Relaxed surfaces of Ta3Ni2Nb (Fd-3m)

Miller indices refer to the conventional cell with roughly a = 11.5 Å. A slab's termination, or an adsorbate's site, needn't be the most stable one. Unless it was free, the lattice is the bulk crystal's, which may come from another functional.

A (111) slab (8 Nb, 16 Ni and 24 Ta atoms), relaxed in r2SCAN with the first 20 atoms held:
48
Lattice="8.0863 0 0 -4.0432 7.003 0 0 0 27.2993" pbc="T T F"
Ta -0.509 2.04 11.161
Ta 4.552 2.04 11.161
Ta 2.022 6.424 11.161
Ni 2.022 1.964 12.684
Ni 0.69 4.27 12.684
Ni 3.353 4.27 12.684
Ta -2.022 4.089 12.811
Ta -3.534 6.709 12.811
Ta -0.509 6.709 12.811
Ni 6.065 1.167 13.247
Nb 0 2.334 14.052
Nb 4.043 2.334 14.052
Nb 2.022 5.836 14.052
Ni 2.022 3.501 14.858
Ta 2.022 0.579 15.293
Ta -0.509 4.963 15.293
Ta 4.552 4.963 15.293
Ni 4.733 0.398 15.421
Ni 7.396 0.398 15.421
Ni 6.065 2.705 15.421
Nb 2.022 1.08 7.569
Nb -0.076 4.712 7.569
Nb 4.119 4.712 7.569
Ni -2.022 5.836 8.319
Ni 0.649 2.709 8.697
Ni 3.394 2.709 8.697
Ni 2.022 5.086 8.697
Ta 4.522 0.277 8.974
Ta 7.607 0.277 8.974
Ta 6.065 2.948 8.974
Ta 2.022 0.658 10.29
Ta -0.441 4.923 10.29
Ta 4.484 4.923 10.29
Nb 2.022 3.501 10.695
Ta 0.462 2.601 16.837
Ta 3.581 2.601 16.837
Ta 2.022 5.302 16.837
Nb 6.065 1.167 17.4
Ta -2.022 3.952 17.862
Ta -3.653 6.778 17.862
Ta -0.39 6.778 17.862
Ta 2.022 1.765 18.92
Ta 0.518 4.37 18.92
Ta 3.525 4.37 18.92
Ni -0.689 1.937 19.29
Ni 4.732 1.937 19.29
Ni 2.022 6.631 19.29
Ni -2.022 5.836 19.483

A (111) slab (8 Nb, 16 Ni and 24 Ta atoms), relaxed in r2SCAN with the first 17 atoms held:
48
Lattice="8.0863 0 0 -4.0432 7.003 0 0 0 26.5822" pbc="T T F"
Nb 2.022 1.167 11.161
Nb 0 4.669 11.161
Nb 4.043 4.669 11.161
Ni -2.022 5.836 11.966
Ta 4.552 0.294 12.402
Ta 7.577 0.294 12.402
Ta 6.065 2.914 12.402
Ni 0.69 2.733 12.53
Ni 3.353 2.733 12.53
Ni 2.022 5.039 12.53
Ta 2.022 0.579 14.052
Ta -0.509 4.963 14.052
Ta 4.552 4.963 14.052
Nb 2.022 3.501 14.462
Ta -0.509 2.04 14.872
Ta 4.552 2.04 14.872
Ta 2.022 6.424 14.872
Nb -2.022 5.836 7.63
Ta 4.597 0.32 7.701
Ta 7.533 0.32 7.701
Ta 6.065 2.862 7.701
Ta 2.022 1.725 8.275
Ta 0.483 4.39 8.275
Ta 3.56 4.39 8.275
Ni -2.022 4.382 9.737
Ni -3.281 6.563 9.737
Ni -0.762 6.563 9.737
Ta -0.444 2.078 9.886
Ta 4.488 2.078 9.886
Ta 2.022 6.349 9.886
Ni 2.022 3.501 10.335
Ni 2.022 1.964 16.39
Ni 0.69 4.27 16.39
Ni 3.353 4.27 16.39
Ta -2.022 3.991 16.517
Ta -3.619 6.758 16.517
Ta -0.424 6.758 16.517
Ni 6.065 1.167 16.852
Nb -0.024 2.32 17.85
Nb 4.068 2.32 17.85
Nb 2.022 5.864 17.85
Ni 2.022 3.501 18.406
Ta 2.022 0.458 18.754
Ta -0.614 5.023 18.754
Ta 4.658 5.023 18.754
Ni 4.772 0.421 19.22
Ni 7.358 0.421 19.22
Ni 6.065 2.66 19.22

A (100) slab (8 Nb, 16 Ni and 24 Ta atoms), relaxed in r2SCAN with the first 17 atoms held:
48
Lattice="8.0863 0 0 0 8.0863 0 0 0 25.6157" pbc="T T F"
Ta 2.022 4.043 11.029
Ni 4.733 4.043 11.251
Ni 7.396 4.043 11.251
Nb 6.065 2.022 11.738
Nb 6.065 6.065 11.738
Ni 4.733 0 12.226
Ni 7.396 0 12.226
Ta 2.022 0 12.448
Ta 0.509 2.531 13.168
Ta 3.534 2.531 13.168
Ta 0.509 5.556 13.168
Ta 3.534 5.556 13.168
Ta 6.065 4.043 13.888
Ni 6.065 1.332 14.109
Ni 6.065 6.755 14.109
Nb 0 0 14.597
Nb 4.043 0 14.597
Ta 4.437 1.334 7.83
Ta 7.692 1.334 7.83
Ta 4.437 6.752 7.83
Ta 7.692 6.752 7.83
Ni 2.022 2.624 8.413
Ni 2.022 5.463 8.413
Nb 0.041 4.043 8.739
Nb 4.002 4.043 8.739
Ta 2.022 0 8.792
Ni 6.065 2.788 9.337
Ni 6.065 5.299 9.337
Ta 6.065 0 9.647
Ta 0.454 1.639 10.429
Ta 3.59 1.639 10.429
Ta 0.454 6.448 10.429
Ta 3.59 6.448 10.429
Ni 2.022 1.413 15.225
Ni 2.022 6.673 15.225
Ta 2.022 4.043 15.412
Ta 4.516 2.387 15.999
Ta 7.613 2.387 15.999
Ta 4.516 5.699 15.999
Ta 7.613 5.699 15.999
Ta 6.065 0 16.647
Ni 0.73 0 16.927
Ni 3.313 0 16.927
Ta 6.065 4.043 17.476
Ni 0.684 4.043 17.626
Ni 3.36 4.043 17.626
Nb 2.022 1.954 17.68
Nb 2.022 6.132 17.68

A (311) slab (12 Nb, 24 Ni and 36 Ta atoms), relaxed in r2SCAN with the first 26 atoms held:
72
Lattice="8.0863 0 0 -4.0432 13.4096 0 0 0 25.0237" pbc="T T F"
Ta 2.022 10.669 10.678
Nb -2.022 12.8 10.898
Ta 6.065 1.522 11.118
Ni 0.69 1.427 11.319
Ni 3.353 1.427 11.319
Ta -0.509 4.118 11.546
Ta 4.552 4.118 11.546
Ta 2.022 5.793 11.54
Ni -2.022 8.756 11.613
Ta 0.509 12.651 12.408
Ta 3.534 12.651 12.408
Ni 2.022 8.34 12.496
Nb 2.022 3.048 12.622
Nb 0 9.752 12.622
Nb 4.043 9.752 12.622
Ni -2.022 11.165 12.749
Ta -0.509 6.854 12.836
Ta 4.552 6.854 12.836
Ni 2.022 10.749 13.631
Ta 2.022 0.302 13.704
Ta -0.509 1.978 13.698
Ta 4.552 1.978 13.698
Ni 0.69 4.668 13.925
Ni 3.353 4.668 13.925
Ta 6.065 4.574 14.126
Nb 2.022 6.705 14.346
Nb 6.065 5.674 7.677
Ni -0.397 7.561 7.925
Ni 4.44 7.561 7.925
Ta 2.022 8.03 8.154
Ta 0.506 10.411 8.243
Ta 3.537 10.411 8.243
Ta -2.022 11.95 8.287
Ni 6.065 1.248 8.372
Nb -2.022 9.14 8.929
Ni 2.022 1.035 9.14
Nb -0.019 2.504 9.132
Nb 4.062 2.504 9.132
Ni 6.065 3.877 9.292
Ta 0.435 5.491 9.294
Ta 3.608 5.491 9.294
Ta 0.487 12.958 9.461
Ta 3.556 12.958 9.461
Ni 2.022 3.393 10.103
Ta 6.065 6.482 10.195
Ta 0.436 8.191 10.371
Ta 3.607 8.191 10.371
Ni -0.741 10.708 10.459
Ni 4.785 10.708 10.459
Ta -2.022 8.878 14.695
Ni 0.745 8.815 14.792
Ni 3.299 8.815 14.792
Ta -0.413 11.341 14.9
Ta 4.456 11.341 14.9
Ni 2.022 2.739 15.172
Ta 2.022 12.99 15.188
Ta -0.508 6.563 15.748
Ta 4.551 6.563 15.748
Ni 6.065 2.07 15.799
Ta 0.479 0.634 15.921
Ta 3.564 0.634 15.921
Nb -0.112 3.637 16.09
Nb 4.156 3.637 16.09
Ni 2.022 5.031 16.099
Nb 2.022 10.302 16.354
Ta 2.022 7.553 16.923
Ni 6.065 5.037 17.031
Ta -2.022 11.319 17.045
Ta -0.508 9.073 17.078
Ta 4.551 9.073 17.078
Ni 0.533 12.088 17.237
Ni 3.51 12.088 17.237

A (110) slab (12 Nb, 24 Ni and 36 Ta atoms), relaxed in r2SCAN with the first 24 atoms held:
72
Lattice="8.0863 0 0 0 11.4358 0 0 0 25.6979" pbc="T T F"
Ni 6.065 0.488 11.493
Ni 2.022 10.948 11.493
Ta 0.509 4.288 11.674
Ta 3.534 4.288 11.674
Ta 4.552 7.147 11.674
Ta 7.577 7.147 11.674
Nb 6.065 2.859 12.183
Nb 2.022 8.577 12.183
Ta 0.509 1.429 12.692
Ta 3.534 1.429 12.692
Ta 4.552 10.006 12.692
Ta 7.577 10.006 12.692
Ni 6.065 5.23 12.873
Ni 2.022 6.206 12.873
Ta 6.065 0.709 14.205
Ni 4.733 3.347 14.205
Ni 7.396 3.347 14.205
Ta 2.022 3.568 14.205
Nb 0 5.718 14.205
Nb 4.043 5.718 14.205
Ta 6.065 7.867 14.205
Ni 0.69 8.089 14.205
Ni 3.353 8.089 14.205
Ta 2.022 10.726 14.205
Ni 6.065 5.437 7.819
Ni 2.022 5.999 7.819
Ta 0.5 1.429 7.9
Ta 3.543 1.429 7.9
Nb 6.065 2.958 7.902
Nb 2.022 8.477 7.902
Ta 4.543 10.007 7.9
Ta 7.587 10.007 7.9
Ni 6.065 0.601 8.674
Ta 0.452 4.159 8.653
Ta 3.591 4.159 8.653
Ta 4.495 7.277 8.653
Ta 7.634 7.277 8.653
Ni 2.022 10.835 8.674
Ta 2.022 2.216 10.106
Ni 4.82 2.429 10.112
Ni 7.309 2.429 10.112
Ni 0.777 9.006 10.112
Ni 3.266 9.006 10.112
Ta 6.065 9.219 10.106
Nb 0 0 10.2
Nb 4.043 0 10.2
Ta 6.065 5.11 10.175
Ta 2.022 6.326 10.175
Ni 6.065 5.239 15.511
Ni 2.022 6.197 15.511
Ta 0.466 1.387 15.708
Ta 3.577 1.387 15.708
Ta 4.509 10.049 15.708
Ta 7.62 10.049 15.708
Nb 6.065 2.865 16.21
Nb 2.022 8.57 16.21
Ta 0.485 4.371 16.754
Ta 3.558 4.371 16.754
Ta 4.528 7.065 16.754
Ta 7.601 7.065 16.754
Ni 6.065 0.505 16.978
Ni 2.022 10.931 16.978
Ta 2.022 2.242 17.768
Ta 6.065 9.194 17.768
Ta 6.065 4.968 18.095
Ta 2.022 6.468 18.095
Nb 0 0 18.207
Nb 4.043 0 18.207
Ni 4.729 2.455 18.172
Ni 7.401 2.455 18.172
Ni 0.686 8.981 18.172
Ni 3.358 8.981 18.172

A (211) slab (20 Nb, 40 Ni and 60 Ta atoms), relaxed in r2SCAN with the first 41 atoms held:
120
Lattice="8.0863 0 0 0 19.8073 0 0 0 25.9837" pbc="T T F"
Nb 0 3.301 10.951
Nb 4.043 3.301 10.951
Ta 0.509 6.193 11.245
Ta 3.534 6.193 11.245
Ta 0.509 11.145 11.245
Ta 3.534 11.145 11.245
Ni 6.065 4.67 11.322
Ni 0.69 17.875 11.35
Ni 3.353 17.875 11.35
Ta 6.065 12.795 11.531
Ta 6.065 17.747 11.531
Nb 2.022 0 12.119
Ni 2.022 4.107 12.119
Nb 6.065 9.904 12.119
Ni 2.022 15.701 12.119
Ta 6.065 2.06 12.707
Ta 6.065 7.012 12.707
Ni 0.69 1.932 12.887
Ni 3.353 1.932 12.887
Ni 6.065 15.137 12.915
Ta 0.509 8.663 12.992
Ta 3.534 8.663 12.992
Ta 0.509 13.614 12.992
Ta 3.534 13.614 12.992
Nb 0 16.506 13.286
Nb 4.043 16.506 13.286
Ta 4.552 4.542 13.58
Ta 7.577 4.542 13.58
Ta 4.552 19.398 13.58
Ta 7.577 19.398 13.58
Ni 4.733 11.273 13.684
Ni 7.396 11.273 13.684
Ni 2.022 17.875 13.656
Ta 2.022 6.193 13.865
Ta 2.022 11.145 13.865
Nb 2.022 3.301 14.453
Ni 6.065 9.098 14.453
Nb 6.065 13.205 14.453
Ni 6.065 17.312 14.453
Ta 2.022 0.41 15.041
Ta 2.022 15.265 15.041
Nb 6.065 3.091 7.422
Ni 2.022 17.46 7.559
Nb 2.022 13.209 7.653
Ni 2.022 8.843 7.754
Ni 0.606 15.233 8.179
Ni 3.437 15.233 8.179
Ta 6.065 0.283 8.414
Ta 0.43 1.909 8.445
Ta 3.614 1.909 8.445
Ni 6.065 8.544 8.474
Nb 4.069 10.01 8.522
Nb 8.061 10.01 8.522
Ta 6.065 15.461 8.523
Ta 0.554 6.926 8.622
Ta 3.489 6.926 8.622
Ni 4.736 4.531 8.872
Ni 7.394 4.531 8.872
Ta 4.441 17.757 8.889
Ta 7.689 17.757 8.889
Ni 2.022 11.251 9.043
Ta 2.022 4.393 9.218
Ta 4.489 12.909 9.216
Ta 7.64 12.909 9.216
Ta 2.022 19.433 9.163
Ni 6.065 10.718 9.715
Nb 2.022 16.502 9.732
Ni 6.065 2.541 9.781
Nb 6.065 6.552 9.792
Ta 2.022 13.72 10.272
Ta 2.022 8.713 10.383
Ni 4.695 8.606 10.513
Ni 7.435 8.606 10.513
Ni 2.022 1.931 10.63
Ta 4.502 0.407 10.68
Ta 7.627 0.407 10.68
Ta 4.514 15.334 10.739
Ta 7.615 15.334 10.739
Ni 2.022 8.428 15.15
Ta 4.476 2.252 15.317
Ta 7.653 2.252 15.317
Ni 4.806 15.204 15.276
Ni 7.323 15.204 15.276
Ta 4.513 7.103 15.377
Ta 7.616 7.103 15.377
Nb 0.127 9.949 15.623
Nb 3.916 9.949 15.623
Ta 0.42 17.739 15.805
Ta 3.624 17.739 15.805
Ni 6.065 11.247 15.899
Ta 0.403 12.851 15.882
Ta 3.64 12.851 15.882
Ni 0.721 4.746 16.024
Ni 3.322 4.746 16.024
Ta 6.065 19.471 16.065
Ta 6.065 4.693 16.152
Ni 2.022 2.684 16.935
Nb 2.022 6.738 16.938
Nb 6.065 16.519 17.045
Ta 6.065 8.841 17.287
Ni 2.022 10.885 17.258
Ta 0.447 0.735 17.373
Ta 3.597 0.735 17.373
Ni 6.065 1.993 17.368
Ta 6.065 13.625 17.366
Ta 0.546 15.476 17.508
Ta 3.497 15.476 17.508
Ni 0.729 8.812 17.684
Ni 3.314 8.812 17.684
Ta 2.022 18.288 17.857
Ta 4.648 6.333 17.971
Ta 7.481 6.333 17.971
Ta 4.597 11.236 18.033
Ta 7.532 11.236 18.033
Ta 2.022 13.248 18.007
Ni 4.797 18.464 18.043
Ni 7.332 18.464 18.043
Nb 4.229 3.572 18.051
Nb 7.9 3.572 18.051
Ni 2.022 4.714 18.184

A (331) slab (16 Nb, 32 Ni and 48 Ta atoms), relaxed in r2SCAN with the first 41 atoms held:
96
Lattice="8.0863 0 0 4.0432 17.6237 0 0 0 25.4255" pbc="T T F"
Ta 2.022 3.02 11.02
Ni 4.733 3.235 10.969
Ni 7.396 3.235 10.969
Ta 3.534 14.03 11.025
Ta 8.595 14.03 11.025
Ta 4.552 8.231 11.345
Ta 7.577 8.231 11.345
Nb 4.043 0.928 11.513
Nb 8.086 0.928 11.513
Nb 10.108 9.739 11.513
Ta 4.552 11.248 11.681
Ta 7.577 11.248 11.681
Ta 3.534 5.449 12.001
Ta 8.595 5.449 12.001
Ta 10.108 16.459 12.006
Ni 4.733 16.243 12.057
Ni 7.396 16.243 12.057
Ni 6.065 1.708 12.697
Ni 2.022 7.59 12.728
Ta 6.065 13.676 12.662
Nb 6.065 4.174 12.825
Ni 2.022 0.758 12.921
Ni 6.065 6.64 12.952
Ta 10.108 12.295 12.987
Ta 3.534 2.899 13.648
Ta 8.595 2.899 13.648
Ta 6.065 9.513 13.643
Ni 3.353 9.728 13.593
Ni 8.776 9.728 13.593
Ta 3.534 14.724 13.969
Ta 8.595 14.724 13.969
Nb 4.043 7.421 14.136
Nb 8.086 7.421 14.136
Nb 6.065 16.232 14.136
Ta 4.552 0.117 14.304
Ta 7.577 0.117 14.304
Ta 2.022 5.328 14.63
Ta 4.552 11.942 14.625
Ta 7.577 11.942 14.625
Ni 4.733 5.113 14.68
Ni 7.396 5.113 14.68
Ni 2.022 6.032 7.735
Nb 2.022 8.597 7.71
Ni 6.065 5.502 7.867
Ni 10.108 11.205 7.92
Ta 6.065 16.914 8.015
Ni 4.739 14.514 8.36
Ni 7.391 14.514 8.36
Nb 6.065 3.203 8.678
Ta 10.108 14.209 8.735
Ta 0.598 1.725 8.806
Ta 3.445 1.725 8.806
Ta 4.512 7.298 8.828
Ta 7.617 7.298 8.828
Nb 4.094 12.096 8.852
Nb 8.036 12.096 8.852
Ta 3.573 4.564 9.078
Ta 8.557 4.564 9.078
Ni 3.382 9.744 9.335
Ni 8.747 9.744 9.335
Ta 8.574 16.644 9.456
Ta 11.642 16.644 9.456
Ta 6.065 9.878 9.645
Ni 6.065 1.092 9.884
Ta 2.022 7.169 10.01
Ni 6.065 12.8 10.078
Nb 6.065 15.247 10.248
Ni 10.108 11.859 10.279
Ni 2.022 0.098 10.424
Ta 6.065 5.62 10.466
Ta 6.065 2.662 15.174
Ni 2.022 8.211 15.229
Nb 10.108 10.683 15.408
Ni 6.065 14.076 15.373
Ni 10.108 13.124 15.635
Ta 2.022 1.104 15.662
Ni 6.065 7.119 15.755
Ta 10.108 15.915 15.96
Ta 4.526 9.219 16.206
Ta 7.603 9.219 16.206
Ni 4.813 16.21 16.307
Ni 7.317 16.21 16.307
Ta 3.477 3.526 16.393
Ta 8.653 3.526 16.393
Nb 4.055 13.867 16.722
Nb 8.075 13.867 16.722
Ta 4.578 0.668 16.849
Ta 7.551 0.668 16.849
Ta 3.439 6.502 16.809
Ta 8.69 6.502 16.809
Ta 6.065 11.511 16.845
Nb 6.065 4.976 16.905
Ni 3.401 11.434 17.253
Ni 8.728 11.434 17.253
Ni 6.065 2.586 17.63
Ta 10.108 8.967 17.624

A (210) slab (16 Nb, 32 Ni and 48 Ta atoms), relaxed in r2SCAN with the first 40 atoms held:
96
Lattice="11.4358 0 0 -5.7179 12.7856 0 0 0 25.159" pbc="T T F"
Ta 4.288 0.317 10.666
Nb 0 5.114 10.662
Ta -4.288 9.911 10.657
Nb 2.859 11.507 10.662
Ni 2.371 4.46 10.88
Ta 4.288 8.945 10.979
Ta 5.008 3.196 11.301
Ta 9.286 3.196 11.301
Ni -0.488 7.453 11.286
Ni 5.23 11.725 11.316
Ta -1.429 10.233 11.623
Ni 2.371 1.933 11.722
Nb 0 1.279 11.94
Ta 4.288 6.076 11.935
Nb -2.859 7.671 11.94
Ta 1.429 9.267 11.945
Ni 9.065 0.624 12.158
Ta 7.147 5.109 12.257
Ni 0.488 3.617 12.564
Ni 6.206 7.89 12.595
Ta -3.568 12.146 12.58
Ta 0.709 12.146 12.58
Ta 1.429 6.398 12.902
Ni 3.347 10.883 13.001
Ta 7.147 2.24 13.214
Nb 2.859 3.836 13.219
Ta -1.429 5.431 13.224
Nb 5.718 10.228 13.219
Ni -3.347 9.574 13.437
Ta 4.288 1.274 13.536
Ni 5.23 12.567 13.843
Ni 5.23 4.054 13.873
Ta -0.709 8.311 13.858
Ta 3.568 8.311 13.858
Ta 10.006 2.562 14.18
Ni 8.089 7.047 14.279
Nb 8.577 0 14.497
Ta 1.429 1.596 14.502
Nb 5.718 6.393 14.497
Ta -1.429 11.19 14.493
Ta 0.588 1.958 7.736
Ni 2.877 0.368 7.847
Ni 6.002 6.134 7.83
Nb 8.462 6.238 8.001
Nb 5.466 0.121 8.244
Ta 1.362 4.736 8.29
Ta 6.526 8.8 8.344
Ni 2.327 12.188 8.449
Ta -1.387 3.835 8.549
Ta 3.985 7.815 8.507
Ni -0.608 6.547 8.781
Ta 4.852 10.891 8.807
Ni 5.396 2.494 8.968
Ni 2.385 9.656 9.119
Ta -2.294 10.945 9.119
Nb 2.925 2.482 9.175
Ta 4.271 5.008 9.199
Ta 9.975 1.029 9.348
Nb -0.022 8.976 9.302
Ta 7.366 4 9.367
Ni -2.419 8.193 9.451
Ta 1.295 0.028 9.706
Ni 0.467 11.285 9.938
Ta 1.989 7.023 10.021
Ni 0.605 2.768 10.097
Ta 6.45 6.861 10.161
Ta 7.189 1.163 10.269
Ni -2.422 5.802 10.373
Ni 3.291 5.691 14.763
Ta 1.391 10.37 14.757
Ta 0.745 4.597 15.041
Ta 7.752 4.44 15.083
Ni 6.196 0.264 15.157
Ni 6.239 8.753 15.304
Ta -4.347 11.55 15.462
Ta 1.389 7.38 15.642
Ni 3.346 3.326 15.719
Ta 4.386 10.537 15.67
Nb 5.743 2.559 15.858
Ta -1.573 6.58 16.033
Nb -2.89 8.982 15.962
Ta 3.451 0.708 16.061
Ni 8.144 1.829 16.087
Ni -0.459 9.207 16.336
Ta 10.645 0.605 16.356
Ni 5.09 4.967 16.38
Ta 4.165 7.622 16.522
Ta -1.616 3.742 16.611
Ta 0.944 2.692 16.849
Ta 7.123 6.49 16.809
Ni -2.223 11.15 16.922
Ni 2.666 12.072 16.853
Nb 0.219 11.578 16.982
Ta 2.216 9.472 17.135
Nb 2.724 5.262 17.166
Ni 0.264 5.529 17.323
